Relaxed structures: Rb2LiCoCl6

Films of Rb2LiCoCl6 with (11-20) faces were cut to different thicknesses. Each has the bulk's composition, and bare surfaces. The in-plane lattice was held at the bulk's, and all atoms relaxed.

Rb2LiCoCl6 (P-3m1), relaxed in r2SCAN+rVV10:
{"group": "P-3m1", "cell": {"a": 6.818, "c": 5.861}, "sites": [["Cl", "6i", 0.1567, 0.3135, 0.2763], ["Co", "1b", 0, 0, 0.5], ["Li", "1a", 0, 0, 0], ["Rb", "2d", "1/3", "2/3", 0.7424]]}

The (11-20) surface of Rb2LiCoCl6 (P-3m1), 6.8 Å film, relaxed in HSE06:
20
Lattice="12.1544 0 0 0 6.0213 0 0 0 19.5817" pbc="T T F"
Cl 6.999 1.711 6.642
Cl 5.155 4.31 6.642
Li 6.077 0 7.986
Rb 9.839 1.564 8.237
Cl 4.226 1.693 8.173
Co 6.077 3.011 8.207
Cl 7.928 4.328 8.173
Rb 2.315 4.458 8.237
Cl 0.878 1.671 9.714
Cl 11.276 4.35 9.714
Cl 6.955 1.671 9.868
Cl 5.199 4.35 9.868
Rb 3.762 1.564 11.344
Rb 8.393 4.458 11.344
Cl 10.303 1.693 11.409
Co 0 3.011 11.375
Cl 1.851 4.328 11.409
Li 0 0 11.596
Cl 0.922 1.711 12.939
Cl 11.232 4.31 12.939

The (11-20) surface of Rb2LiCoCl6 (P-3m1), 6.8 Å film, relaxed in PBEsol:
20
Lattice="11.854 0 0 0 5.939 0 0 0 19.5817" pbc="T T F"
Cl 6.828 1.684 6.67
Cl 5.026 4.255 6.67
Li 5.927 0 8.055
Cl 4.084 1.682 8.188
Co 5.927 2.969 8.231
Cl 7.77 4.257 8.188
Rb 9.609 1.536 8.266
Rb 2.245 4.402 8.266
Cl 0.861 1.641 9.706
Cl 10.993 4.298 9.706
Cl 6.788 1.641 9.876
Cl 5.066 4.298 9.876
Rb 3.682 1.536 11.316
Rb 8.172 4.402 11.316
Cl 10.011 1.682 11.393
Co 0 2.969 11.351
Cl 1.843 4.257 11.393
Li 0 0 11.527
Cl 0.901 1.684 12.912
Cl 10.953 4.255 12.912

The (11-20) surface of Rb2LiCoCl6 (P-3m1), 6.8 Å film, relaxed in r2SCAN:
20
Lattice="11.9887 0 0 0 5.9581 0 0 0 19.5817" pbc="T T F"
Cl 6.911 1.678 6.621
Cl 5.077 4.28 6.621
Li 5.994 0 8.01
Rb 9.73 1.495 8.247
Cl 4.127 1.673 8.16
Co 5.994 2.979 8.192
Cl 7.862 4.285 8.16
Rb 2.259 4.463 8.247
Cl 0.877 1.635 9.715
Cl 11.111 4.323 9.715
Cl 6.872 1.635 9.867
Cl 5.117 4.323 9.867
Rb 3.736 1.495 11.335
Rb 8.253 4.463 11.335
Cl 10.121 1.673 11.421
Co 0 2.979 11.39
Cl 1.868 4.285 11.421
Li 0 0 11.572
Cl 0.917 1.678 12.961
Cl 11.072 4.28 12.961

The (11-20) surface of Rb2LiCoCl6 (P-3m1), 6.8 Å film, relaxed in r2SCAN+rVV10:
20
Lattice="11.8097 0 0 0 5.8599 0 0 0 19.5817" pbc="T T F"
Cl 6.819 1.639 6.613
Cl 4.991 4.221 6.613
Li 5.905 0 8.024
Cl 4.035 1.637 8.157
Co 5.905 2.93 8.185
Cl 7.775 4.223 8.157
Rb 9.609 1.432 8.253
Rb 2.2 4.428 8.253
Cl 0.875 1.594 9.717
Cl 10.935 4.266 9.717
Cl 6.78 1.594 9.864
Cl 5.03 4.266 9.864
Rb 3.705 1.432 11.328
Rb 8.105 4.428 11.328
Cl 9.94 1.637 11.425
Co 0 2.93 11.397
Cl 1.87 4.223 11.425
Li 0 0 11.558
Cl 0.914 1.639 12.969
Cl 10.895 4.221 12.969

The (11-20) surface of Rb2LiCoCl6 (P-3m1), 10.3 Å film, relaxed in HSE06:
30
Lattice="12.1544 0 0 0 6.0213 0 0 0 23.0036" pbc="T T F"
Cl 6.999 1.71 6.468
Cl 5.155 4.311 6.468
Li 6.077 0 7.823
Co 6.077 3.011 8.035
Cl 4.21 1.697 8.058
Cl 7.945 4.324 8.058
Rb 9.763 1.566 8.206
Rb 2.392 4.455 8.206
Cl 6.96 1.662 9.662
Cl 5.195 4.359 9.662
Cl 0.897 1.686 9.89
Cl 11.257 4.335 9.89
Li 0 0 11.502
Rb 4.158 1.655 11.502
Cl 10.314 1.7 11.502
Co 0 3.011 11.502
Cl 1.84 4.321 11.502
Rb 7.996 4.366 11.502
Cl 0.897 1.686 13.113
Cl 11.257 4.335 13.113
Cl 6.96 1.662 13.342
Cl 5.195 4.359 13.342
Rb 9.763 1.566 14.798
Rb 2.392 4.455 14.798
Cl 4.21 1.697 14.945
Cl 7.945 4.324 14.945
Co 6.077 3.011 14.968
Li 6.077 0 15.18
Cl 6.999 1.71 16.536
Cl 5.155 4.311 16.536

The (11-20) surface of Rb2LiCoCl6 (P-3m1), 10.3 Å film, relaxed in PBEsol:
30
Lattice="11.854 0 0 0 5.939 0 0 0 23.0036" pbc="T T F"
Cl 6.835 1.685 6.554
Cl 5.019 4.254 6.554
Li 5.927 0 7.943
Cl 4.074 1.68 8.134
Co 5.927 2.969 8.119
Cl 7.78 4.259 8.134
Rb 9.547 1.544 8.267
Rb 2.307 4.395 8.267
Cl 6.798 1.635 9.73
Cl 5.056 4.304 9.73
Cl 0.89 1.666 9.9
Cl 10.964 4.273 9.9
Li 0 0 11.502
Rb 4.031 1.629 11.502
Cl 10.026 1.677 11.502
Co 0 2.969 11.502
Cl 1.828 4.262 11.502
Rb 7.823 4.31 11.502
Cl 0.89 1.666 13.104
Cl 10.964 4.273 13.104
Cl 6.798 1.635 13.274
Cl 5.056 4.304 13.274
Rb 9.547 1.544 14.737
Rb 2.307 4.395 14.737
Cl 4.074 1.68 14.87
Co 5.927 2.969 14.885
Cl 7.78 4.259 14.87
Li 5.927 0 15.06
Cl 6.835 1.685 16.449
Cl 5.019 4.254 16.449

The (11-20) surface of Rb2LiCoCl6 (P-3m1), 10.3 Å film, relaxed in r2SCAN:
30
Lattice="11.9887 0 0 0 5.9581 0 0 0 23.0036" pbc="T T F"
Cl 6.912 1.677 6.489
Cl 5.076 4.281 6.489
Li 5.994 0 7.89
Cl 4.111 1.674 8.088
Co 5.994 2.979 8.065
Cl 7.878 4.284 8.088
Rb 9.665 1.49 8.225
Rb 2.324 4.468 8.225
Cl 6.879 1.63 9.703
Cl 5.11 4.328 9.703
Cl 0.904 1.657 9.88
Cl 11.084 4.301 9.88
Li 0 0 11.502
Rb 4.081 1.588 11.502
Cl 10.138 1.671 11.502
Co 0 2.979 11.502
Cl 1.851 4.287 11.502
Rb 7.908 4.37 11.502
Cl 0.904 1.657 13.124
Cl 11.084 4.301 13.124
Cl 6.879 1.63 13.3
Cl 5.11 4.328 13.3
Rb 9.665 1.49 14.778
Rb 2.324 4.468 14.778
Cl 4.111 1.674 14.916
Co 5.994 2.979 14.939
Cl 7.878 4.284 14.916
Li 5.994 0 15.114
Cl 6.912 1.677 16.515
Cl 5.076 4.281 16.515

The (11-20) surface of Rb2LiCoCl6 (P-3m1), 10.3 Å film, relaxed in r2SCAN+rVV10:
30
Lattice="11.8097 0 0 0 5.8599 0 0 0 23.0036" pbc="T T F"
Cl 6.819 1.638 6.517
Cl 4.99 4.222 6.517
Li 5.905 0 7.942
Cl 4.019 1.639 8.118
Co 5.905 2.93 8.095
Cl 7.791 4.221 8.118
Rb 9.551 1.422 8.246
Rb 2.259 4.438 8.246
Cl 6.789 1.591 9.736
Cl 5.021 4.269 9.736
Cl 0.905 1.619 9.878
Cl 10.905 4.241 9.878
Li 0 0 11.502
Rb 4.009 1.512 11.502
Cl 9.958 1.632 11.502
Co 0 2.93 11.502
Cl 1.851 4.228 11.502
Rb 7.801 4.348 11.502
Cl 0.905 1.619 13.126
Cl 10.905 4.241 13.126
Cl 6.789 1.591 13.267
Cl 5.021 4.269 13.267
Rb 9.551 1.422 14.758
Rb 2.259 4.438 14.758
Cl 4.019 1.639 14.885
Co 5.905 2.93 14.909
Cl 7.791 4.221 14.885
Li 5.905 0 15.062
Cl 6.819 1.638 16.487
Cl 4.99 4.222 16.487

The (11-20) surface of Rb2LiCoCl6 (P-3m1), 13.7 Å film, relaxed in HSE06:
40
Lattice="12.1544 0 0 0 6.0213 0 0 0 26.4256" pbc="T T F"
Cl 6.991 1.71 6.486
Cl 5.163 4.311 6.486
Li 6.077 0 7.847
Cl 4.216 1.698 8.075
Co 6.077 3.011 8.057
Cl 7.939 4.323 8.075
Rb 9.773 1.551 8.151
Rb 2.382 4.47 8.151
Cl 0.892 1.684 9.721
Cl 6.962 1.661 9.689
Cl 11.263 4.337 9.721
Cl 5.193 4.36 9.689
Co 0 3.011 11.341
Li 0 0 11.364
Cl 10.316 1.693 11.385
Cl 1.839 4.328 11.385
Rb 4.105 1.683 11.474
Rb 8.05 4.338 11.474
Cl 0.923 1.687 12.922
Cl 11.232 4.335 12.922
Cl 7 1.687 13.503
Cl 5.155 4.335 13.503
Cl 4.239 1.693 15.04
Rb 10.182 1.683 14.952
Rb 1.973 4.338 14.952
Cl 7.916 4.328 15.04
Li 6.077 0 15.062
Co 6.077 3.011 15.085
Cl 0.885 1.661 16.736
Cl 6.969 1.684 16.705
Cl 5.186 4.337 16.705
Cl 11.27 4.36 16.736
Rb 3.696 1.551 18.274
Rb 8.459 4.47 18.274
Cl 10.293 1.698 18.351
Co 0 3.011 18.368
Cl 1.861 4.323 18.351
Li 0 0 18.579
Cl 0.914 1.71 19.939
Cl 11.24 4.311 19.939

The (11-20) surface of Rb2LiCoCl6 (P-3m1), 13.7 Å film, relaxed in PBEsol:
40
Lattice="11.854 0 0 0 5.939 0 0 0 26.4256" pbc="T T F"
Cl 6.826 1.685 6.606
Cl 5.028 4.254 6.606
Li 5.927 0 7.999
Cl 4.077 1.682 8.184
Co 5.927 2.969 8.173
Cl 7.777 4.257 8.184
Rb 9.557 1.529 8.26
Rb 2.297 4.41 8.26
Cl 6.8 1.633 9.788
Cl 0.887 1.663 9.79
Cl 5.054 4.306 9.788
Cl 10.967 4.276 9.79
Li 0 0 11.418
Cl 10.027 1.671 11.443
Co 0 2.969 11.398
Cl 1.827 4.268 11.443
Rb 3.991 1.651 11.511
Rb 7.863 4.288 11.511
Cl 0.913 1.666 12.971
Cl 10.941 4.273 12.971
Cl 6.84 1.666 13.454
Cl 5.014 4.273 13.454
Rb 9.918 1.651 14.914
Rb 1.936 4.288 14.914
Li 5.927 0 15.008
Cl 4.1 1.671 14.982
Co 5.927 2.969 15.028
Cl 7.754 4.268 14.982
Cl 0.873 1.633 16.637
Cl 6.814 1.663 16.635
Cl 5.04 4.276 16.635
Cl 10.981 4.306 16.637
Rb 3.63 1.529 18.166
Cl 10.004 1.682 18.242
Cl 1.85 4.257 18.242
Rb 8.224 4.41 18.166
Co 0 2.969 18.252
Li 0 0 18.427
Cl 0.899 1.685 19.82
Cl 10.955 4.254 19.82

The (11-20) surface of Rb2LiCoCl6 (P-3m1), 13.7 Å film, relaxed in r2SCAN:
40
Lattice="11.9887 0 0 0 5.9581 0 0 0 26.4256" pbc="T T F"
Cl 6.906 1.678 6.52
Cl 5.082 4.28 6.52
Li 5.994 0 7.923
Cl 4.117 1.675 8.116
Co 5.994 2.979 8.099
Cl 7.871 4.283 8.116
Rb 9.675 1.48 8.201
Rb 2.314 4.478 8.201
Cl 6.881 1.629 9.743
Cl 5.107 4.329 9.743
Cl 0.901 1.655 9.76
Cl 11.088 4.303 9.76
Li 0 0 11.411
Cl 10.138 1.664 11.432
Co 0 2.979 11.39
Cl 1.85 4.294 11.432
Rb 4.038 1.604 11.49
Rb 7.951 4.355 11.49
Cl 0.927 1.659 12.981
Cl 11.062 4.299 12.981
Cl 6.921 1.659 13.444
Cl 5.068 4.299 13.444
Rb 10.032 1.604 14.936
Rb 1.957 4.355 14.936
Li 5.994 0 15.015
Cl 4.144 1.664 14.993
Co 5.994 2.979 15.036
Cl 7.845 4.294 14.993
Cl 0.887 1.629 16.682
Cl 6.895 1.655 16.665
Cl 5.093 4.303 16.665
Cl 11.102 4.329 16.682
Rb 3.68 1.48 18.224
Rb 8.308 4.478 18.224
Cl 10.112 1.675 18.31
Co 0 2.979 18.327
Cl 1.877 4.283 18.31
Li 0 0 18.502
Cl 0.912 1.678 19.905
Cl 11.077 4.28 19.905

The (11-20) surface of Rb2LiCoCl6 (P-3m1), 13.7 Å film, relaxed in r2SCAN+rVV10:
40
Lattice="11.8097 0 0 0 5.8599 0 0 0 26.4256" pbc="T T F"
Cl 6.815 1.639 6.565
Cl 4.994 4.221 6.565
Li 5.905 0 7.989
Co 5.905 2.93 8.144
Cl 4.026 1.638 8.161
Cl 7.784 4.221 8.161
Rb 9.561 1.416 8.251
Rb 2.249 4.444 8.251
Cl 0.902 1.616 9.8
Cl 6.792 1.59 9.793
Cl 10.908 4.244 9.8
Cl 5.018 4.27 9.793
Co 0 2.93 11.432
Li 0 0 11.454
Rb 3.97 1.515 11.504
Cl 9.958 1.626 11.473
Cl 1.852 4.234 11.473
Rb 7.84 4.345 11.504
Cl 0.926 1.621 13.026
Cl 10.883 4.239 13.026
Cl 6.831 1.621 13.399
Cl 4.979 4.239 13.399
Rb 9.875 1.515 14.922
Rb 1.935 4.345 14.922
Li 5.905 0 14.972
Cl 4.053 1.626 14.953
Co 5.905 2.93 14.994
Cl 7.757 4.234 14.953
Cl 0.887 1.59 16.633
Cl 6.807 1.616 16.625
Cl 5.003 4.244 16.625
Cl 10.923 4.27 16.633
Rb 3.656 1.416 18.175
Rb 8.154 4.444 18.175
Cl 9.931 1.638 18.264
Co 0 2.93 18.281
Cl 1.879 4.221 18.264
Li 0 0 18.436
Cl 0.911 1.639 19.861
Cl 10.899 4.221 19.861
